Relaxed surfaces of TaNb4Ni4P4 (I4/m)

Miller indices refer to the conventional cell with roughly a = 10.0 Å, c = 3.5 Å. A slab's termination, or an adsorbate's site, needn't be the most stable one. Unless it was free, the lattice is the bulk crystal's, which may come from another functional.

A (110) slab (8 Nb, 8 Ni, 8 P and 2 Ta atoms), relaxed in r2SCAN:
26
Lattice="3.5102 0 0 1.7551 7.0151 0 0 0 28.5712" pbc="T T F"
Ni 1.755 4.718 7.738
P 3.51 5.611 8.444
Nb 3.51 0.452 8.637
Ni 3.51 3.323 8.75
P 1.755 2.218 9.187
Nb 1.755 4.704 10.365
Ta 3.51 7.005 10.745
Nb 3.51 2.285 11.224
P 3.51 4.796 12.224
Ni 1.755 3.669 12.946
P 1.755 1.426 12.972
Nb 1.755 6.55 13.058
Ni 3.51 2.127 14.103
Ni 3.51 4.888 14.468
Nb 1.755 0.465 15.513
Ni 1.755 3.346 15.625
P 1.755 5.589 15.6
P 3.51 2.219 16.348
Nb 3.51 4.73 17.348
Ta 3.51 0.011 17.827
Nb 1.755 2.311 18.206
P 1.755 4.797 19.385
Ni 3.51 3.692 19.822
Nb 3.51 6.563 19.934
P 3.51 1.404 20.127
Ni 1.755 2.297 20.833

A (231) slab (20 Nb, 20 Ni, 20 P and 5 Ta atoms), relaxed in r2SCAN:
65
Lattice="7.2313 0 0 2.1299 11.0311 0 0 0 25.1067" pbc="T T F"
P 4.683 4.393 7.412
Nb 6.737 5.984 7.828
P 6.709 10.45 7.939
Ni 5.495 8.608 8.025
Nb 4.192 1.977 8.053
Ni 3.999 6.393 8.186
Ta 6.827 3.241 8.325
P 1.817 6.889 8.317
Ni 4.471 10.809 8.44
Ni 2.993 8.767 8.623
P 1.714 1.839 8.745
Nb 2.251 4.348 8.676
Nb 6.792 0.323 8.909
P 5.467 7.127 9.632
Nb 7.627 8.644 9.723
Nb 4.989 4.592 10.033
Ni 4.26 0.083 10.082
P 5.396 2.001 10.188
Ta 7.651 5.787 10.377
Ni 4.839 9.103 10.395
Ni 3.161 2.426 10.462
P 2.659 9.557 10.608
Ni 1.636 0.429 10.728
Nb 3.049 6.953 10.752
Nb 7.663 2.926 10.998
P 2.569 4.438 11.162
P 6.395 9.716 11.806
Nb 6.386 0.232 11.953
Ni 5.137 2.749 12.208
Nb 5.866 7.224 12.162
P 6.25 4.639 12.32
Ni 3.581 0.661 12.494
Ni 4.077 5.114 12.613
Ta 8.509 8.403 12.553
P 1.407 1.136 12.787
Ni 2.521 3.026 12.899
Nb 3.921 9.582 12.945
Nb 1.272 5.543 13.154
P 3.392 7.09 13.301
P 5.088 1.337 13.945
Nb 7.225 2.849 14.109
Ni 6.022 5.346 14.379
Nb 6.738 9.853 14.355
P 7.128 7.249 14.499
Ni 4.496 3.35 14.645
Ni 4.948 7.703 14.712
Ta 2.136 11.019 14.73
P 2.261 3.774 14.919
Ni 3.397 5.692 15.024
Nb 2.669 1.183 15.073
Nb 2.16 8.162 15.383
P 4.32 9.68 15.475
Nb 8.097 5.452 16.198
Nb 5.406 1.428 16.43
P 5.943 3.936 16.361
Ni 6.794 8.04 16.484
Ni 5.316 5.997 16.667
Ta 0.83 2.534 16.782
P 7.97 9.917 16.789
Ni 5.788 10.413 16.921
Nb 3.465 3.798 17.053
Ni 4.292 8.198 17.082
P 3.078 6.357 17.168
Nb 3.05 10.822 17.279
P 2.974 1.382 17.695

A (301) slab (20 Nb, 20 Ni, 20 P and 5 Ta atoms), relaxed in r2SCAN:
65
Lattice="8.7713 0 0 3.1607 8.182 0 0 0 26.1144" pbc="T T F"
P 3.165 2.881 7.703
Ni 4.857 4.285 7.678
P 7.071 1.858 7.756
Ni 6.873 6.138 7.871
Nb 9.46 2.743 8.185
Nb 9.05 7.746 8.174
P 4.805 6.343 8.368
Ta 11.829 8.142 8.358
Nb 2.799 0.424 8.58
P 8.737 5.245 8.553
Nb 2.472 5.292 8.612
Ni 5.069 2.099 8.731
Ni 7.069 3.809 8.965
Ni 2.851 2.897 9.927
Ni 4.803 4.649 10.078
P 4.852 0.502 10.243
P 1.156 1.428 10.175
Nb 7.34 1.393 10.392
Nb 6.923 6.321 10.433
Ta 9.796 6.719 10.617
Nb 3.96 7.123 10.841
Nb 9.121 3.915 10.875
P 2.832 4.815 11.063
P 6.58 3.846 11.151
Ni 2.954 0.697 11.289
Ni 4.953 2.388 11.447
Ni 0.648 1.477 12.27
P 7.807 0 12.514
Ni 2.664 3.146 12.477
P 5.958 7.195 12.674
Nb 8.421 8.105 12.795
Nb 4.851 4.878 12.865
Ta 7.718 5.292 13.057
Nb 10.584 5.706 13.249
Nb 7.015 2.48 13.32
P 9.477 3.389 13.44
P 4.468 2.403 13.6
Ni 4 7.438 13.638
Ni 2.855 0.926 13.845
Ni 7.322 0.014 14.667
Ni 9.321 1.705 14.825
P 8.855 6.738 14.964
P 3.832 5.77 15.052
Nb 6.314 6.67 15.239
Nb 2.704 3.462 15.273
Ta 5.639 3.865 15.498
Nb 4.934 1.009 15.723
Nb 8.512 4.263 15.681
P 2.347 0.975 15.94
P 7.423 1.9 15.871
Ni 10.633 5.935 16.036
Ni 3.813 7.688 16.187
Ni 8.367 6.775 17.15
Ni 7.206 0.303 17.383
Nb 9.476 1.978 17.534
Nb 4.192 5.292 17.503
P 6.699 5.339 17.561
P 1.859 4.242 17.747
Ta 3.607 2.442 17.756
Nb 6.386 2.838 17.94
Nb 5.975 7.841 17.93
Ni 8.562 4.446 18.244
P 5.203 0.544 18.358
Ni 10.578 6.3 18.436
P 3.499 7.704 18.412

A (321) slab (20 Nb, 20 Ni, 20 P and 5 Ta atoms), relaxed in r2SCAN with the first 23 atoms held:
65
Lattice="7.2313 0 0 -2.1299 11.0311 0 0 0 25.046" pbc="T T F"
Ta 6.379 2.628 11.099
P 3.382 5.759 11.81
P -0.304 6.933 11.781
Nb 5.105 10.976 11.847
Ni -0.048 9.088 12.111
Ni 2.803 0.573 12.186
Nb 3.738 3.233 12.171
Nb 0.937 4.651 12.193
Ni 1.873 7.311 12.178
Ni 2.594 9.827 12.254
Nb 4.672 7.939 12.517
P 4.98 0.951 12.583
P 1.293 2.125 12.554
Ta 5.527 5.256 13.265
P -1.156 9.561 13.947
Nb 6.383 2.573 14.013
P 2.53 8.387 13.976
Ni 1.23 0.685 14.276
Nb 2.886 5.861 14.337
Ni 1.021 9.939 14.343
Ni 3.872 1.424 14.419
Ni 1.951 3.201 14.352
Nb 0.085 7.279 14.359
P 5.114 0.444 7.442
P 1.395 1.639 7.42
Nb -0.433 5.735 7.831
Ni 3.601 2.026 7.859
Ni 1.697 3.803 7.854
Ni 4.256 4.567 7.985
Ni 2.307 6.276 7.999
P 4.512 6.775 7.996
Nb 3.247 9.013 8.036
Nb 0.55 10.507 8.047
P 0.897 7.961 8.106
Nb 6.352 2.669 8.241
Ta 7.212 0.04 8.912
Nb -1.255 8.327 9.517
P 4.234 3.105 9.634
P 0.577 4.29 9.627
Nb 4.578 0.575 10.016
Nb 1.809 2.01 10.043
Ni 2.738 4.673 10.033
Ni 0.869 6.451 10.017
Ni 3.505 7.152 10.061
Ni 1.51 8.907 10.072
Nb 5.543 5.341 10.305
P 3.722 9.334 10.429
P -0.02 10.508 10.415
P 4.125 3.597 14.739
P 0.447 4.766 14.729
Nb 3.82 10.594 14.723
Ta 4.685 7.862 15.501
Nb 5.563 5.229 16.147
P 0.191 1.136 16.383
Ni 2.359 1.597 16.366
Ni 0.398 3.321 16.394
Nb 2.031 8.409 16.383
Nb -0.738 9.861 16.384
P 1.651 10.955 16.386
Ni 3.013 4.041 16.526
Ni 1.086 5.832 16.507
Nb 5.111 2.114 16.572
P 3.275 6.206 16.972
P -0.416 7.406 16.954
Ta 3.887 10.321 17.352

A (521) slab (28 Nb, 28 Ni, 28 P and 7 Ta atoms), relaxed in r2SCAN:
91
Lattice="8.7713 0 0 1.3962 12.0731 0 0 0 27.2804" pbc="T T F"
P 1.171 1.813 7.388
Nb 7.388 2.226 7.771
Ni 0.873 3.899 7.962
P 4.972 1.929 8.284
Ni 3.033 2.849 8.295
Nb 2.861 0.241 8.582
Ta 8.738 0.087 8.826
P 7.814 4.377 8.952
P 5.279 10.079 9.04
Nb 5.256 4.417 9.289
Nb 7.238 11.832 9.262
Ni 7.448 6.438 9.426
Ni 7.167 8.995 9.436
P 2.759 4.401 9.792
P 9.051 10.056 9.791
Ni 0.851 5.383 9.959
Ni 9.501 7.936 9.971
Nb 0.81 2.515 10.053
Nb 2.8 9.919 10.073
Ta 6.679 2.29 10.362
P 5.669 6.59 10.593
Nb 3.782 2.046 10.748
P 1.759 0.223 10.759
Nb 3.109 6.775 10.794
Ni 5.154 8.677 10.831
Ni 5.129 11.248 10.956
Ni 7.458 10.229 11.545
Nb 7.448 4.821 11.624
Ni 7.481 7.643 11.582
Nb 9.47 12.063 11.59
P 5.517 0.296 11.694
P 9.443 6.608 11.738
Ta 4.556 4.57 11.959
P 8.443 2.535 12.315
Nb 1.715 4.321 12.337
P 3.574 8.832 12.339
Nb 9.787 9.121 12.445
Ni 1.628 1.509 12.497
Ni 3.112 10.963 12.554
Ni 3.904 0.451 13.177
Nb 5.987 2.33 13.197
Nb 5.336 7.076 13.222
Ni 5.374 9.883 13.2
P 3.422 2.598 13.278
P 7.336 8.892 13.364
Ta 2.45 6.855 13.64
P 6.335 4.817 13.916
P 1.478 11.111 14.003
Ni 8.37 1.185 14.103
Ni 8.296 3.826 14.08
Nb 8.335 6.633 14.059
Nb 7.684 11.379 14.084
Ni 1.787 2.746 14.727
Ni 1.875 0.127 14.783
Nb 3.884 4.588 14.836
P 1.325 4.877 14.941
Nb 3.184 9.388 14.943
P 5.228 11.174 14.966
Ta 9.115 9.139 15.322
P 4.228 7.101 15.542
P 6.758 1.34 15.586
Nb 4.2 1.646 15.69
Ni 6.213 3.481 15.736
Ni 6.19 6.066 15.698
Nb 6.223 8.888 15.656
Ni 8.541 2.461 16.324
Ni 8.517 5.033 16.45
P 1.744 1.413 16.521
Nb 1.791 6.934 16.486
Nb 9.889 11.663 16.532
P 8.002 7.12 16.687
Ta 6.992 11.419 16.918
Nb 2.1 3.79 17.207
Nb 4.09 11.195 17.227
Ni 4.17 5.773 17.31
Ni 4.049 8.326 17.321
P 4.619 3.653 17.49
P 2.141 9.308 17.489
Ni 6.504 4.714 17.845
Ni 6.223 7.271 17.855
Nb 6.432 1.877 18.018
Nb 8.415 9.293 17.991
P 8.392 3.63 18.241
P 5.857 9.332 18.328
Ta 3.537 1.549 18.455
Nb 0.642 1.395 18.698
Ni 1.867 10.86 18.985
P 8.699 11.78 18.997
Ni 4.027 9.81 19.318
Nb 6.283 11.483 19.509
P 3.729 11.896 19.892

A (121) slab (16 Nb, 16 Ni, 16 P and 4 Ta atoms), relaxed in r2SCAN with the first 21 atoms held:
52
Lattice="7.2313 0 0 1.2779 8.6777 0 0 0 26.0757" pbc="T T F"
Ni 3.36 5.39 10.948
Ni 4.932 7.47 11.186
Nb 5.442 0.971 11.284
P 5.938 3.487 11.537
Nb 2.133 7.771 11.833
Ta 0.852 2.004 11.952
Nb 0.849 4.916 12.071
P 2.997 0.522 12.368
Nb 3.493 3.038 12.62
Ni 5.281 5.217 12.718
Ni 6.853 7.296 12.956
P 3.104 5.59 13.12
P 6.683 0.423 13.537
Ni 4.212 7.395 13.701
Ni 4.507 0.796 13.939
Nb 6.294 2.975 14.037
P 6.79 5.491 14.289
Nb 1.707 1.097 14.586
Ta 1.704 4.009 14.705
Nb 1.701 6.92 14.824
P 3.849 2.526 15.12
Ni 5.067 3.395 7.746
P 6.343 5.145 7.986
Ni 2.585 3.501 8.342
P 5.13 1.395 8.628
Ni 4.086 5.432 8.568
Nb 5.931 7.591 8.728
Nb 1.303 5.768 9.144
Ta 0.036 0.076 9.323
Nb 7.187 2.967 9.366
P 3.435 7.309 9.395
Nb 2.683 1.067 9.907
Ni 4.42 3.158 10.022
Ni 5.96 5.282 10.229
P 2.236 3.59 10.399
P 7.132 7.085 10.807
Nb 4.364 5.04 15.353
Ni 6.227 7.265 15.478
Ni 6.453 0.648 15.704
P 3.974 7.573 15.821
Ni 3.811 0.726 16.357
P 7.528 2.411 16.514
Ni 5.371 2.855 16.735
Nb 7.119 4.962 16.72
Nb 2.636 3.038 17.239
Ta 2.54 5.924 17.347
P 7.66 7.371 17.321
Nb 1.295 0.148 17.418
P 4.668 4.607 17.937
Nb 5.159 7.071 17.903
Ni 5.597 0.572 17.973
P 3.425 0.871 18.557

A (211) slab (16 Nb, 16 Ni, 16 P and 4 Ta atoms), relaxed in r2SCAN with the first 19 atoms held:
52
Lattice="7.2313 0 0 -1.2779 8.6777 0 0 0 25.7411" pbc="T T F"
Ni 3.577 2.262 11.227
Ni 1.656 3.999 11.605
Nb 6.376 2.785 11.712
Ta 0 0 11.767
Nb -0.423 5.893 11.821
Ni 4.298 4.678 11.928
Ni 2.377 6.416 12.307
P 4.554 6.684 12.785
Nb 4.59 0.318 12.956
P 0.867 7.827 13.05
P 4.234 2.855 13.236
Nb 1.789 1.686 13.331
P 0.548 3.998 13.501
Ni 2.725 4.266 13.98
Ni 0.804 6.004 14.358
Ta 6.379 2.004 14.52
Nb 5.524 4.79 14.465
Nb 5.957 7.897 14.574
Ni 3.446 6.683 14.681
P 2.614 3.882 7.586
Nb 4.91 4.966 7.708
P 4.672 7.456 7.668
Nb 2.244 6.351 8.029
P 0.948 8.573 7.951
Ni 4.433 0.183 8.483
Ni 2.447 1.971 8.719
Nb -0.062 0.738 8.974
Ta -0.458 6.699 9.007
Ni 5.231 2.651 9.113
Nb 0.463 3.95 9.079
Ni 3.232 4.32 9.662
P 5.425 4.647 10.053
Nb 4.158 6.965 10.217
P 1.695 5.824 10.335
P 5.08 0.853 10.458
Nb 1.357 8.382 10.571
P 1.405 2.013 10.681
Ni 1.513 8.418 15.048
P 4.963 0.007 15.511
Nb 3.727 2.319 15.664
P 1.293 1.171 15.801
Nb 0.945 3.695 16.009
P 3.335 4.815 16.142
P -0.263 5.895 16.515
Ni 1.897 6.379 16.621
Nb 4.672 6.803 16.96
Ta 5.507 3.874 17.144
Ni -0.019 8.012 17.051
Nb 6.41 1.167 17.21
Ni 2.598 8.649 17.367
Ni 2.039 1.701 17.705
P 4.218 1.973 18.27

A (321) slab (40 Nb, 40 Ni, 40 P and 10 Ta atoms), relaxed in r2SCAN:
130
Lattice="11.2348 0 0 2.7418 14.2003 0 0 0 25.7276" pbc="T T F"
Ta 0.189 0.016 7.71
P 3.591 2.361 8.115
P 5.473 5.756 8.094
P 4.971 9.42 8.108
P 6.851 12.843 8.085
Ni 7.543 5.042 8.526
Nb 9.831 6.788 8.498
Ni 6.807 10.614 8.53
Ni 8.924 12.175 8.537
Nb 11.234 13.837 8.49
P 9.867 1.748 8.646
Ni 7.772 2.386 8.646
Ni 5.415 3.525 8.554
Nb 1.116 2.509 8.686
Ni 9.847 3.976 8.68
Nb 3.097 4.925 8.721
P 11.29 8.828 8.688
Ni 9.173 9.496 8.667
Nb 2.507 9.628 8.7
Ni 11.206 11.081 8.684
Nb 4.453 12.025 8.686
P 13.13 12.125 8.677
P 11.761 5.068 8.783
Nb 5.502 0.704 8.905
Nb 6.913 7.792 8.914
Ta 2.755 0.347 9.551
Ta 4.166 7.445 9.591
Nb 12.534 7.099 10.2
Nb 11.143 0.009 10.328
P 6.366 2.685 10.316
P 8.232 6.051 10.3
P 7.741 9.803 10.308
P 9.589 13.178 10.316
Ni 10.464 2.646 10.741
Nb 3.821 2.829 10.709
Ni 8.19 3.856 10.725
Nb 5.754 5.274 10.712
Ni 10.301 5.363 10.689
Nb 5.182 9.926 10.694
Ni 9.562 10.973 10.726
Ni 2.708 11.382 10.72
Nb 7.119 12.386 10.71
Ni 11.672 12.478 10.68
Ni 1.345 4.269 10.762
Ni 11.847 9.751 10.75
Nb 8.304 0.998 11.003
Nb 9.684 8.089 10.979
P 1.34 2.031 11.108
P 3.208 5.462 11.087
P 2.712 9.124 11.103
P 4.571 12.552 11.091
Ta 5.484 0.681 11.775
Ta 6.868 7.778 11.757
P 10.991 6.442 12.441
Nb 2.682 0.339 12.53
P 9.121 3.017 12.519
Nb 4.063 7.444 12.522
P 10.493 10.113 12.518
P 12.336 13.527 12.481
Ni 1.81 5.79 12.772
Nb 7.945 10.256 12.845
Ni 3.17 12.865 12.795
Nb 6.562 3.15 12.852
Ni 10.946 4.215 12.865
Ni 4.134 4.577 12.862
Nb 8.518 5.641 12.876
Ni 3.417 10.126 12.932
Ni 12.316 11.309 12.853
Ni 5.506 11.683 12.875
Nb 9.877 12.736 12.883
Ni 2.035 3.001 12.956
Nb 11.017 1.348 13.205
P 5.959 5.774 13.209
Nb 12.398 8.453 13.197
P 5.486 9.465 13.247
P 7.329 12.879 13.21
P 4.089 2.35 13.287
Ta 8.212 1.013 13.97
Ta 9.596 8.11 13.953
P 11.872 3.33 14.64
P 2.505 6.761 14.62
P 2.016 10.44 14.637
P 3.875 13.868 14.625
Nb 5.396 0.703 14.749
Nb 6.776 7.794 14.724
Ni 4.779 3.429 15.039
Nb 9.326 3.518 15.015
Ni 2.5 4.522 14.966
Ni 6.89 4.936 15.002
Nb 11.259 5.963 15.019
Ni 4.616 6.146 14.987
Ni 6.15 10.514 15.048
Nb 10.703 10.606 15.017
Ni 3.88 11.61 15.007
Ni 8.259 12.019 15.001
Nb 12.64 13.066 15.033
Ni 5.975 13.241 14.977
P 6.848 2.74 15.427
P 8.714 6.106 15.412
Nb 3.937 8.783 15.4
P 8.233 9.814 15.412
P 10.081 13.189 15.42
Nb 2.546 1.693 15.527
Ta 10.914 1.346 16.137
Ta 12.325 8.444 16.176
Nb 8.167 0.999 16.814
Nb 9.578 8.088 16.823
P 3.319 3.724 16.944
Nb 0.748 3.867 17.006
Ni 5.233 4.815 17.047
Nb 2.73 6.283 17.042
Nb 2.134 10.967 17.042
Ni 6.616 11.911 17.044
Nb 4.081 13.364 17.027
P 6.532 14.164 17.04
Ni 7.308 6.405 17.082
P 5.213 7.043 17.082
P 4.692 10.867 17.051
Ni 8.649 13.496 17.061
Nb 5.249 2.004 17.23
Ni 7.537 3.75 17.202
Ni 9.665 5.267 17.173
Nb 6.587 9.155 17.238
Ni 8.898 10.817 17.191
Ni 11.015 12.378 17.198
P 9.607 3.035 17.633
P 11.49 6.431 17.612
P 10.971 10.149 17.643
P 12.851 13.572 17.619
Ta 3.657 8.776 18.017
